Relaxed structures: Pnma Tl2BeF4(011) on P4mm BaTiO3(100)

1 cell of Tl2BeF4(011) on 6 of BaTiO3(100), with [100] along [010]; the film is strained by +4.7% and +3.6% in the plane and −3.9% along its normal. The learned potential PET-MAD placed the film on the substrate, for up to three pairs of terminations. DFT then relaxed up to 6 Å on each side of the interface, with the rest of the substrate held and the rest of the film rigid, and the same atoms of each slab alone.

The interface (30 Ba, 16 Be, 64 F, 90 O, 30 Ti and 32 Tl atoms), relaxed in r2SCAN+rVV10:
262
Lattice="7.9523 0 0 0 12.1137 0 0 0 51.84" pbc="T T F"
O 1.981 1.968 6.73
O 5.957 1.968 6.73
O 1.981 6.006 6.73
O 5.957 6.006 6.73
O 1.981 10.044 6.73
O 5.957 10.044 6.73
Ba 0.01 0.02 6.775
Ba 3.986 0.02 6.775
Ba 0.01 4.058 6.775
Ba 3.986 4.058 6.775
Ba 0.01 8.096 6.775
Ba 3.986 8.096 6.775
O 3.968 1.98 8.64
O 7.944 1.98 8.64
Ti 2.004 2.074 8.623
Ti 5.98 2.074 8.623
O 1.986 3.969 8.633
O 5.962 3.969 8.633
O 3.968 6.018 8.64
O 7.944 6.018 8.64
Ti 2.004 6.112 8.623
Ti 5.98 6.112 8.623
O 1.986 8.007 8.633
O 5.962 8.007 8.633
O 3.968 10.056 8.64
O 7.944 10.056 8.64
Ti 2.004 10.15 8.623
Ti 5.98 10.15 8.623
O 1.986 12.045 8.633
O 5.962 12.045 8.633
Ba 0.004 0.014 10.68
Ba 3.98 0.014 10.68
O 1.986 1.972 10.67
O 5.962 1.972 10.67
Ba 0.004 4.052 10.68
Ba 3.98 4.052 10.68
O 1.986 6.01 10.67
O 5.962 6.01 10.67
Ba 0.004 8.089 10.68
Ba 3.98 8.089 10.68
O 1.986 10.048 10.67
O 5.962 10.048 10.67
O 0 1.974 12.64
O 3.976 1.974 12.64
Ti 1.988 2.087 12.64
Ti 5.964 2.087 12.64
O 1.988 3.953 12.64
O 5.964 3.953 12.64
O 0 6.012 12.64
O 3.976 6.012 12.64
Ti 1.988 6.125 12.64
Ti 5.964 6.125 12.64
O 1.988 7.991 12.64
O 5.964 7.991 12.64
O 0 10.05 12.64
O 3.976 10.05 12.64
Ti 1.988 10.163 12.64
Ti 5.964 10.163 12.64
O 1.988 12.029 12.64
O 5.964 12.029 12.64
Ba 0 0.013 14.629
Ba 3.976 0.013 14.629
O 1.988 1.974 14.629
O 5.964 1.974 14.629
Ba 0 4.051 14.629
Ba 3.976 4.051 14.629
O 1.988 6.012 14.629
O 5.964 6.012 14.629
Ba 0 8.088 14.629
Ba 3.976 8.088 14.629
O 1.988 10.05 14.629
O 5.964 10.05 14.629
O 0 1.974 16.617
O 3.976 1.974 16.617
Ti 1.988 2.087 16.617
Ti 5.964 2.087 16.617
O 1.988 3.953 16.617
O 5.964 3.953 16.617
O 0 6.012 16.617
O 3.976 6.012 16.617
Ti 1.988 6.125 16.617
Ti 5.964 6.125 16.617
O 1.988 7.991 16.617
O 5.964 7.991 16.617
O 0 10.05 16.617
O 3.976 10.05 16.617
Ti 1.988 10.163 16.617
Ti 5.964 10.163 16.617
O 1.988 12.029 16.617
O 5.964 12.029 16.617
Ba 0 0.013 18.605
Ba 3.976 0.013 18.605
O 1.988 1.974 18.605
O 5.964 1.974 18.605
Ba 0 4.051 18.605
Ba 3.976 4.051 18.605
O 1.988 6.012 18.605
O 5.964 6.012 18.605
Ba 0 8.088 18.605
Ba 3.976 8.088 18.605
O 1.988 10.05 18.605
O 5.964 10.05 18.605
Ti 5.908 2.105 20.545
O 0.026 1.969 20.585
O 4.026 1.968 20.582
Ti 1.931 2.097 20.617
O 2.003 3.947 20.595
O 5.977 3.944 20.575
O 0.033 6.021 20.593
O 4.027 6.02 20.598
Ti 1.924 6.139 20.625
Ti 5.903 6.153 20.559
O 2.009 7.994 20.601
O 5.984 7.989 20.602
O 0.044 10.038 20.612
O 4.029 10.039 20.607
Ti 1.92 10.155 20.603
Ti 5.896 10.169 20.561
O 2.006 11.996 20.591
O 5.981 12.011 20.597
O 2.011 1.928 22.541
Ba 0.004 0.036 22.614
Ba 3.935 0.024 22.63
O 5.983 1.989 22.576
Ba 3.951 4.043 22.609
Ba 7.933 4.048 22.594
O 1.997 6.031 22.579
O 5.992 6.013 22.589
O 2.017 10.039 22.638
O 5.994 10.044 22.593
Ba 0.019 8.069 22.684
Ba 3.923 8.077 22.695
O 1.998 3.924 24.307
Ti 5.902 2.108 24.422
Ti 5.893 6.063 24.44
Ti 5.94 10.222 24.423
O 0.06 1.984 24.545
O 6.015 12.021 24.549
O 4.091 1.947 24.574
Ti 1.86 2.163 24.567
O 6.018 3.929 24.582
O 0.046 5.944 24.614
Ti 1.88 6.002 24.599
O 4.091 5.965 24.578
O 0.045 10.024 24.59
O 4.108 10.027 24.633
Ti 1.877 10.274 24.578
O 2.007 12.044 24.566
O 2.035 7.816 24.711
O 6.019 7.915 24.653
F 2.067 2.529 26.517
F 2.109 5.32 26.486
F 2.084 10.068 26.524
Tl 4.014 8.063 26.613
Tl 4.026 0.227 26.839
Tl 7.883 7.938 26.783
Be 2.436 3.918 27.305
Tl 6.616 3.878 27.567
F 3.897 3.87 27.673
F 5.815 6.382 27.664
F 6.226 1.202 27.864
Be 1.599 10.166 28.065
F 0.143 10.549 28.068
F 1.497 3.958 28.509
F 1.835 8.768 28.633
F 2.509 11.161 28.755
Tl 0.882 1.052 29.185
Be 6.086 6.717 29.196
Be 5.762 1.129 29.347
Tl 2.687 6.471 29.347
F 4.232 1.024 29.445
F 7.625 6.711 29.389
F 5.469 8.073 29.582
F 6.215 2.471 30.03
F 5.445 5.616 30.082
F 6.43 12.091 30.13
Tl 3.71 3.346 30.562
Tl 7.731 9.368 30.565
Tl 3.855 10.655 31.03
Tl 7.704 4.51 31.218
F 1.308 2.156 31.694
F 2.214 5.718 31.732
F 2.32 8.212 31.687
F 1.422 11.774 31.729
Be 1.909 0.95 32.469
F 3.464 1.038 32.509
Tl 6.509 1.068 32.544
Be 1.721 7.008 32.468
F 0.165 7.092 32.509
Tl 5.083 7.124 32.544
F 5.306 4.095 32.665
F 6.276 10.15 32.665
F 1.33 0.911 33.903
F 2.301 6.972 33.901
Tl 2.53 3.939 34.025
Tl 1.093 9.995 34.024
F 7.442 3.967 34.053
Be 5.887 4.054 34.098
F 4.14 10.023 34.06
Be 5.696 10.11 34.099
F 5.391 5.34 34.839
F 6.181 11.4 34.84
F 5.287 2.847 34.872
F 6.295 8.904 34.874
Tl 3.719 0.449 35.375
Tl 7.858 6.504 35.375
Tl 7.703 1.647 35.989
Tl 3.884 7.7 35.994
F 2.214 2.805 36.533
F 2.32 5.299 36.488
F 1.422 8.861 36.53
F 1.308 11.357 36.495
Be 1.721 4.095 37.269
F 0.165 4.179 37.31
Tl 5.083 4.212 37.344
Be 1.909 10.151 37.269
F 3.464 10.238 37.309
Tl 6.509 10.269 37.345
F 5.306 1.182 37.465
F 6.276 7.237 37.465
F 2.301 4.059 38.702
F 1.33 10.112 38.703
Tl 2.53 1.026 38.825
Tl 1.093 7.082 38.825
Be 5.887 1.141 38.898
F 7.442 1.054 38.854
F 4.14 7.11 38.861
Be 5.696 7.197 38.899
F 5.391 2.427 39.639
F 6.181 8.487 39.64
F 6.295 5.991 39.675
F 5.287 12.048 39.673
Tl 7.843 3.594 40.144
Tl 3.738 9.652 40.142
Tl 4.047 4.791 40.81
Tl 7.538 10.846 40.815
F 1.576 5.894 41.367
F 2.051 11.957 41.368
F 2.115 2.377 41.516
F 1.5 8.43 41.506
Be 1.584 1.09 42.201
Be 2.038 7.147 42.194
F 0.037 1.135 42.331
F 6.54 4.542 42.334
F 3.585 7.198 42.324
F 5.029 10.604 42.337
Tl 4.834 1.356 42.389
Tl 6.749 7.419 42.403
Tl 1.181 4.229 43.529
F 4.273 4.231 43.492
Tl 2.461 10.282 43.532
F 7.297 10.261 43.486
F 2.206 0.918 43.608
F 1.417 6.98 43.602
Be 5.81 4.332 43.714
Be 5.764 10.384 43.713
F 6.394 3.035 44.335
F 5.161 9.094 44.332
F 6.129 5.626 44.517
F 5.463 11.677 44.524
Tl 7.593 0.839 44.978
Tl 3.979 6.877 44.969

The strained slab of Pnma Tl2BeF4(011) alone (16 Be, 64 F and 32 Tl atoms), relaxed in r2SCAN+rVV10:
112
Lattice="7.9523 0 0 0 12.1137 0 0 0 32" pbc="T T F"
Tl 3.665 1.287 6.789
Tl 0.041 7.351 6.789
F 1.512 2.534 7.194
F 2.201 8.588 7.2
F 1.22 5.12 7.383
F 2.478 11.177 7.381
Be 1.815 3.829 7.997
Be 1.888 9.885 7.997
F 6.224 1.194 8.116
F 5.438 7.254 8.115
F 3.347 3.941 8.228
Tl 6.48 3.948 8.211
F 0.354 9.986 8.222
Tl 5.184 10.009 8.22
Tl 0.885 0.748 9.285
Tl 2.825 6.801 9.282
F 4.047 0.989 9.379
F 1.071 3.615 9.375
F 7.614 7.045 9.382
F 2.627 9.677 9.379
Be 5.595 1.03 9.517
Be 6.066 7.084 9.517
F 5.54 5.799 10.208
F 6.121 11.861 10.214
F 6.058 2.279 10.353
F 5.598 8.331 10.354
Tl 3.588 3.389 10.897
Tl 0.121 9.444 10.894
Tl 7.77 4.556 11.572
Tl 3.888 10.613 11.576
F 1.345 2.172 12.01
F 2.25 5.733 12.049
F 2.357 8.227 12.004
F 1.459 11.789 12.046
Be 1.946 0.966 12.785
F 3.501 1.053 12.825
Be 1.758 7.023 12.785
F 0.202 7.107 12.826
Tl 6.545 1.083 12.861
Tl 5.12 7.14 12.86
F 5.342 4.111 12.981
F 6.312 10.166 12.981
F 1.367 0.927 14.219
F 2.338 6.987 14.218
Tl 2.567 3.955 14.341
Tl 1.129 10.011 14.341
F 7.479 3.983 14.369
Be 5.923 4.069 14.414
F 4.177 10.039 14.377
Be 5.732 10.125 14.415
F 5.324 2.862 15.189
F 5.428 5.356 15.155
F 6.332 8.92 15.191
F 6.218 11.415 15.156
Tl 3.756 0.464 15.692
Tl 7.895 6.519 15.692
Tl 7.74 1.663 16.306
Tl 3.921 7.715 16.31
F 2.25 2.821 16.849
F 2.357 5.314 16.804
F 1.459 8.876 16.846
F 1.345 11.373 16.811
Be 1.758 4.11 17.585
F 0.202 4.194 17.626
Be 1.946 10.166 17.586
F 3.501 10.254 17.626
Tl 5.12 4.227 17.661
Tl 6.545 10.284 17.662
F 5.342 1.198 17.782
F 6.312 7.253 17.782
F 2.338 4.074 19.019
F 1.367 10.127 19.02
Tl 2.567 1.042 19.142
Tl 1.129 7.098 19.141
F 7.479 1.07 19.17
Be 5.923 1.157 19.215
F 4.177 7.126 19.178
Be 5.732 7.213 19.216
F 5.428 2.443 19.956
F 6.332 6.007 19.991
F 6.218 8.502 19.957
F 5.324 12.063 19.989
Tl 7.88 3.609 20.461
Tl 3.775 9.667 20.458
Tl 4.083 4.806 21.127
Tl 7.574 10.861 21.131
F 1.613 5.909 21.683
F 2.087 11.972 21.684
F 2.152 2.392 21.833
F 1.537 8.445 21.823
Be 1.621 1.105 22.518
Be 2.075 7.162 22.51
F 0.073 1.151 22.648
F 3.622 7.214 22.64
Tl 4.871 1.372 22.706
F 6.577 4.558 22.65
Tl 6.785 7.435 22.719
F 5.065 10.62 22.653
Tl 1.217 4.244 23.846
F 4.31 4.246 23.808
Tl 2.498 10.298 23.848
F 7.334 10.276 23.803
F 2.242 0.933 23.924
F 1.453 6.996 23.918
Be 5.846 4.348 24.03
Be 5.801 10.4 24.029
F 5.198 9.109 24.648
F 6.431 3.051 24.652
F 6.166 5.641 24.834
F 5.499 11.693 24.84
Tl 7.629 0.854 25.294
Tl 4.015 6.893 25.286

The interface (30 Ba, 16 Be, 64 F, 90 O, 30 Ti and 32 Tl atoms), relaxed in r2SCAN+rVV10:
262
Lattice="7.9523 0 0 0 12.1137 0 0 0 51.84" pbc="T T F"
O 1.981 1.968 6.541
O 5.957 1.968 6.541
O 1.981 6.006 6.541
O 5.957 6.006 6.541
O 1.981 10.044 6.541
O 5.957 10.044 6.541
Ba 0.01 0.02 6.587
Ba 3.986 0.02 6.587
Ba 0.01 4.058 6.587
Ba 3.986 4.058 6.587
Ba 0.01 8.096 6.587
Ba 3.986 8.096 6.587
Ti 2.004 2.074 8.434
Ti 5.98 2.074 8.434
O 1.986 3.969 8.444
O 5.962 3.969 8.444
Ti 2.004 6.112 8.434
Ti 5.98 6.112 8.434
O 1.986 8.007 8.444
O 5.962 8.007 8.444
Ti 2.004 10.15 8.434
Ti 5.98 10.15 8.434
O 1.986 12.045 8.444
O 5.962 12.045 8.444
O 3.968 1.98 8.452
O 7.944 1.98 8.452
O 3.968 6.018 8.452
O 7.944 6.018 8.452
O 3.968 10.056 8.452
O 7.944 10.056 8.452
Ba 0.004 0.014 10.492
Ba 3.98 0.014 10.492
O 1.986 1.972 10.481
O 5.962 1.972 10.481
Ba 0.004 4.052 10.492
Ba 3.98 4.052 10.492
O 1.986 6.01 10.481
O 5.962 6.01 10.481
Ba 0.004 8.089 10.492
Ba 3.98 8.089 10.492
O 1.986 10.048 10.481
O 5.962 10.048 10.481
O 0 1.974 12.452
O 3.976 1.974 12.452
Ti 1.988 2.087 12.452
Ti 5.964 2.087 12.452
O 1.988 3.953 12.452
O 5.964 3.953 12.452
O 0 6.012 12.452
O 3.976 6.012 12.452
Ti 1.988 6.125 12.452
Ti 5.964 6.125 12.452
O 1.988 7.991 12.452
O 5.964 7.991 12.452
O 0 10.05 12.452
O 3.976 10.05 12.452
Ti 1.988 10.163 12.452
Ti 5.964 10.163 12.452
O 1.988 12.029 12.452
O 5.964 12.029 12.452
Ba 0 0.013 14.44
Ba 3.976 0.013 14.44
O 1.988 1.974 14.44
O 5.964 1.974 14.44
Ba 0 4.051 14.44
Ba 3.976 4.051 14.44
O 1.988 6.012 14.44
O 5.964 6.012 14.44
Ba 0 8.088 14.44
Ba 3.976 8.088 14.44
O 1.988 10.05 14.44
O 5.964 10.05 14.44
O 0 1.974 16.428
O 3.976 1.974 16.428
Ti 1.988 2.087 16.428
Ti 5.964 2.087 16.428
O 1.988 3.953 16.428
O 5.964 3.953 16.428
O 0 6.012 16.428
O 3.976 6.012 16.428
Ti 1.988 6.125 16.428
Ti 5.964 6.125 16.428
O 1.988 7.991 16.428
O 5.964 7.991 16.428
O 0 10.05 16.428
O 3.976 10.05 16.428
Ti 1.988 10.163 16.428
Ti 5.964 10.163 16.428
O 1.988 12.029 16.428
O 5.964 12.029 16.428
Ba 0 0.013 18.416
Ba 3.976 0.013 18.416
O 1.988 1.974 18.416
O 5.964 1.974 18.416
Ba 0 4.051 18.416
Ba 3.976 4.051 18.416
O 1.988 6.012 18.416
O 5.964 6.012 18.416
Ba 0 8.088 18.416
Ba 3.976 8.088 18.416
O 1.988 10.05 18.416
O 5.964 10.05 18.416
Ti 5.928 10.186 20.349
O 0.034 1.974 20.396
O 4.021 1.972 20.414
Ti 1.923 2.099 20.404
Ti 5.908 2.107 20.361
O 1.99 3.934 20.406
O 5.965 3.946 20.411
O 3.951 6.007 20.412
O 7.912 6.001 20.409
Ti 2.041 6.132 20.432
Ti 6.019 6.136 20.41
O 1.986 7.98 20.409
O 5.971 7.981 20.397
O 0.017 10.052 20.397
O 4.014 10.053 20.389
Ti 1.944 10.167 20.416
O 1.999 12.024 20.394
O 5.979 12.023 20.391
Ba 3.949 0.005 22.418
O 1.969 1.959 22.418
O 6.013 1.96 22.369
O 1.947 5.972 22.383
O 5.946 6.03 22.445
Ba 4.008 8.077 22.392
Ba 7.948 8.083 22.444
O 1.99 10.062 22.366
O 5.96 10.069 22.378
Ba 0.051 12.109 22.441
Ba 0.018 4.083 22.465
Ba 3.978 4.086 22.472
O 1.99 8.007 24.114
Ti 6.007 2.048 24.199
Ti 5.991 10.198 24.212
O 3.972 1.949 24.303
Ti 2.125 2.1 24.35
O 3.889 6.029 24.327
O 3.957 10.021 24.342
O 1.95 3.882 24.424
O 5.958 3.856 24.418
O 7.848 6.021 24.448
Ti 5.987 6.201 24.408
Ti 2.103 6.257 24.378
O 5.906 7.996 24.432
O 7.798 10.027 24.417
Ti 2.145 10.101 24.352
O 1.947 11.899 24.385
O 5.924 12.027 24.389
O 7.872 1.897 24.498
F 2.179 1.677 26.306
Tl 7.898 4.114 26.251
F 1.909 9.477 26.264
F 2.039 6.764 26.373
Tl 0.055 11.984 26.351
F 5.74 5.964 26.499
Be 2.404 8.16 27.076
Tl 6.493 8.565 27.115
Tl 5.047 2.053 27.283
F 3.879 8.401 27.375
F 5.489 11.3 27.663
Be 2.068 2.228 27.78
F 2.763 3.567 27.817
F 0.584 2.205 28.116
Be 5.419 5.629 28.11
F 5.881 4.2 28.431
F 1.592 8.172 28.4
F 3.969 5.842 28.533
F 2.917 1.3 28.68
Tl 2.894 10.841 28.742
Tl 1.359 5.488 28.88
F 6.298 6.671 28.894
Be 6.06 11.377 29.088
F 7.591 11.177 29.19
F 5.675 0.653 29.703
F 5.383 10.259 29.95
Tl 3.993 7.781 30.207
Tl 0.198 1.497 30.493
Tl 0.016 8.952 30.74
Tl 4.054 2.805 30.775
F 2.578 0.476 31.405
F 1.68 4.038 31.448
F 1.566 6.534 31.412
F 2.471 10.096 31.45
Be 2.167 5.328 32.187
F 3.722 5.415 32.227
Be 1.978 11.386 32.187
F 0.423 11.47 32.227
Tl 6.766 5.446 32.263
Tl 5.341 11.502 32.262
F 6.533 2.414 32.383
F 5.563 8.473 32.383
F 1.588 5.289 33.621
F 2.559 11.35 33.62
Tl 1.35 2.259 33.742
Tl 2.788 8.317 33.743
F 4.398 2.287 33.779
Be 5.953 2.374 33.817
F 7.7 8.345 33.771
Be 6.144 8.432 33.816
F 6.553 1.168 34.593
F 6.439 3.664 34.558
F 5.545 7.225 34.591
F 5.649 9.718 34.557
Tl 3.977 4.827 35.094
Tl 0.163 10.882 35.094
Tl 0.009 6.025 35.708
Tl 4.142 12.077 35.712
F 1.68 1.125 36.248
F 1.566 3.621 36.213
F 2.578 9.677 36.206
F 2.471 7.183 36.251
Be 2.167 2.415 36.988
F 3.722 2.502 37.028
Be 1.978 8.473 36.987
F 0.423 8.557 37.028
Tl 6.766 2.533 37.063
Tl 5.341 8.589 37.063
F 5.563 5.56 37.184
F 6.533 11.615 37.184
F 1.588 2.376 38.422
F 2.559 8.437 38.42
Tl 2.788 5.404 38.543
Tl 1.35 11.46 38.543
F 7.7 5.432 38.572
Be 6.144 5.519 38.617
F 4.398 11.488 38.58
Be 5.953 11.575 38.618
F 6.439 0.751 39.358
F 5.545 4.312 39.391
F 5.649 6.805 39.358
F 6.553 10.369 39.393
Tl 0.159 8.052 39.906
Tl 3.957 1.907 39.989
Tl 7.8 3.019 40.462
Tl 4.168 9.121 40.638
F 3.019 6.422 41.019
F 1.641 10.287 41.14
F 1.659 0.72 41.261
F 2.127 4.083 41.371
Tl 5.517 5.654 41.86
F 5.317 2.996 42.039
Be 2.173 5.533 41.973
Be 2.11 11.512 41.978
F 0.754 6.149 42.079
F 3.659 11.515 42.15
F 6.601 8.72 42.198
Tl 6.868 11.753 42.184
F 7.481 2.421 43.186
Tl 2.104 2.487 43.435
Be 5.946 2.685 43.437
F 2.855 5.427 43.371
F 4.348 8.303 43.385
F 1.446 11.472 43.368
Tl 1.017 8.268 43.546
Be 5.832 8.668 43.572
F 5.301 1.378 43.983
F 6.018 10.073 44.205
F 5.7 3.935 44.322
F 6.526 7.543 44.409
Tl 3.973 11.46 44.747
Tl 4.596 5.978 45.245

The strained slab of Pnma Tl2BeF4(011) alone (16 Be, 64 F and 32 Tl atoms), relaxed in r2SCAN+rVV10:
112
Lattice="7.9523 0 0 0 12.1137 0 0 0 33.6" pbc="T T F"
Tl 0.611 4.814 7.065
Tl 7.882 11.438 7.512
F 2.637 3.215 7.745
F 1.693 6.922 7.902
F 1.887 0.753 8.053
F 1.324 9.481 8.218
Be 1.887 2.188 8.638
Tl 5.033 2.589 8.726
Be 1.955 8.172 8.773
Tl 6.107 8.343 8.838
F 0.454 2.714 8.873
F 6.793 5.462 8.869
F 5.382 11.556 8.874
F 3.489 8.415 9.04
F 2.7 2.102 9.99
Tl 2.855 11.208 10
F 7.621 11.461 10.046
F 4.727 4.709 10.193
F 1.304 7.886 10.177
Be 6.072 11.474 10.248
Be 6.145 5.326 10.274
Tl 1.563 5.214 10.353
F 6.103 6.77 10.9
F 5.629 10.149 10.962
F 5.645 0.58 11.122
F 7.028 4.439 11.201
Tl 0.192 1.756 11.569
Tl 3.802 7.87 11.743
Tl 7.928 8.954 12.224
Tl 4.096 2.786 12.318
F 2.562 0.49 12.792
F 1.665 4.052 12.835
F 1.551 6.549 12.799
F 2.456 10.11 12.837
Be 2.152 5.342 13.574
F 3.707 5.43 13.614
Tl 6.751 5.46 13.65
Be 1.963 11.4 13.574
F 0.408 11.484 13.614
Tl 5.325 11.517 13.649
F 6.518 2.429 13.77
F 5.548 8.488 13.77
F 1.572 5.303 15.008
F 2.544 11.364 15.007
Tl 1.335 2.274 15.129
Tl 2.773 8.331 15.13
F 4.383 2.302 15.166
Be 5.938 2.389 15.204
Be 6.129 8.446 15.203
F 7.685 8.359 15.158
F 6.424 3.678 15.945
F 5.634 9.732 15.944
F 6.537 1.183 15.98
F 5.53 7.239 15.978
Tl 3.962 4.841 16.481
Tl 0.148 10.896 16.481
Tl 7.946 6.039 17.095
Tl 4.127 12.092 17.099
F 1.665 1.139 17.635
F 1.551 3.636 17.6
F 2.456 7.197 17.638
F 2.562 9.691 17.593
Be 2.152 2.429 18.375
F 3.707 2.517 18.415
Be 1.963 8.487 18.374
F 0.408 8.571 18.415
Tl 5.325 8.604 18.45
Tl 6.751 2.547 18.45
F 5.548 5.575 18.571
F 6.518 11.63 18.571
F 1.572 2.39 19.809
F 2.544 8.451 19.807
Tl 2.773 5.418 19.93
Tl 1.335 11.475 19.93
F 7.685 5.447 19.959
Be 6.129 5.533 20.003
F 4.383 11.503 19.966
Be 5.938 11.589 20.005
F 6.424 0.765 20.745
F 5.634 6.82 20.745
F 5.53 4.326 20.778
F 6.537 10.383 20.78
Tl 0.144 8.067 21.293
Tl 3.942 1.922 21.376
Tl 7.785 3.034 21.849
Tl 4.153 9.135 22.025
F 3.003 6.437 22.406
F 1.626 10.302 22.527
F 1.644 0.735 22.648
F 2.112 4.097 22.758
Tl 5.502 5.669 23.247
F 5.302 3.01 23.426
Be 2.158 5.548 23.36
Be 2.095 11.527 23.365
F 0.739 6.163 23.466
F 3.643 11.53 23.537
F 6.586 8.735 23.585
Tl 6.853 11.768 23.571
F 7.466 2.436 24.573
Tl 2.089 2.501 24.822
Be 5.931 2.7 24.824
F 2.84 5.442 24.758
F 4.333 8.318 24.772
F 1.431 11.486 24.755
Tl 1.001 8.282 24.933
Be 5.816 8.682 24.959
F 5.286 1.393 25.37
F 6.002 10.087 25.593
F 5.685 3.949 25.709
F 6.511 7.557 25.796
Tl 3.957 11.475 26.134
Tl 4.58 5.992 26.632
